Relaxed surfaces of Cr3Mo2O12 (Pbcn)

Miller indices refer to the conventional cell with roughly a = 12.6 Å, b = 9.1 Å, c = 9.2 Å. A slab's termination, or an adsorbate's site, needn't be the most stable one. Unless it was free, the lattice is the bulk crystal's, which may come from another functional.

A (100) slab with OH added as an adsorbate (Cr12HMo8O49, net moment 1 μB), relaxed in HSE06+D4 with the first 36 atoms held:
70
Lattice="9.0659 0 0 0 9.0696 0 0 0 27.2074" pbc="T T F"
O 7.604 4.301 6.009
O 1.457 8.84 6.008
O 7.828 1.628 6.996
O 1.245 6.165 6.991
Mo 8.22 3.369 7.273
Mo 0.849 7.905 7.273
O 0.947 3.537 7.364
O 8.122 8.069 7.372
Cr 6.829 0.279 7.853
Cr 2.238 4.814 7.851
O 5.351 1.525 7.977
O 3.714 6.061 7.983
O 3.496 3.413 8.214
O 5.571 7.948 8.213
O 7.51 3.899 8.819
O 1.565 8.433 8.817
Cr 4.365 2.297 9.044
Cr 4.704 6.832 9.046
O 7.401 0.551 9.604
O 1.66 5.084 9.602
O 3.386 1.217 9.787
O 5.684 5.751 9.786
O 5.286 3.042 10.19
O 3.786 7.578 10.195
Cr 6.724 4.307 10.523
Cr 2.345 8.841 10.523
O 0.874 1.01 10.903
O 8.193 5.546 10.907
Mo 8.191 1.148 11.08
Mo 0.876 5.682 11.08
O 7.781 2.844 11.32
O 1.287 7.379 11.318
O 3.108 0.175 12.274
O 5.959 4.71 12.274
O 7.641 0.175 12.433
O 1.426 4.71 12.433
O 3.252 2.777 13.439
O 5.704 7.388 13.367
Mo 3.672 1.093 13.644
Mo 5.372 5.686 13.593
O 3.646 5.507 13.725
O 5.414 0.985 13.816
Cr 6.86 8.786 14.127
Cr 2.205 4.266 14.154
O 8.193 7.342 14.227
O 0.752 2.983 14.496
O 7.996 1.123 14.889
O 1.131 5.712 14.858
O 2.934 0.46 15.101
O 6.114 5.122 15.084
Cr 0.103 6.813 15.423
Cr 8.895 2.251 15.612
O 2.982 3.966 15.88
O 6.241 8.41 15.935
O 0.866 8.064 16.012
O 7.969 3.358 16.362
O 8.218 6.143 16.605
O 0.777 1.55 16.728
Cr 6.792 4.821 16.792
Cr 2.283 0.271 16.933
Mo 3.691 3.406 17.392
O 5.469 3.607 17.358
O 3.326 1.667 17.56
Mo 6.361 7.935 17.625
O 5.917 6.218 17.778
O 2.489 8.158 17.901
O 8.009 8.359 18.374
O 5.263 8.814 18.507
O 3.024 4.249 18.674
H 8.084 8.998 19.088
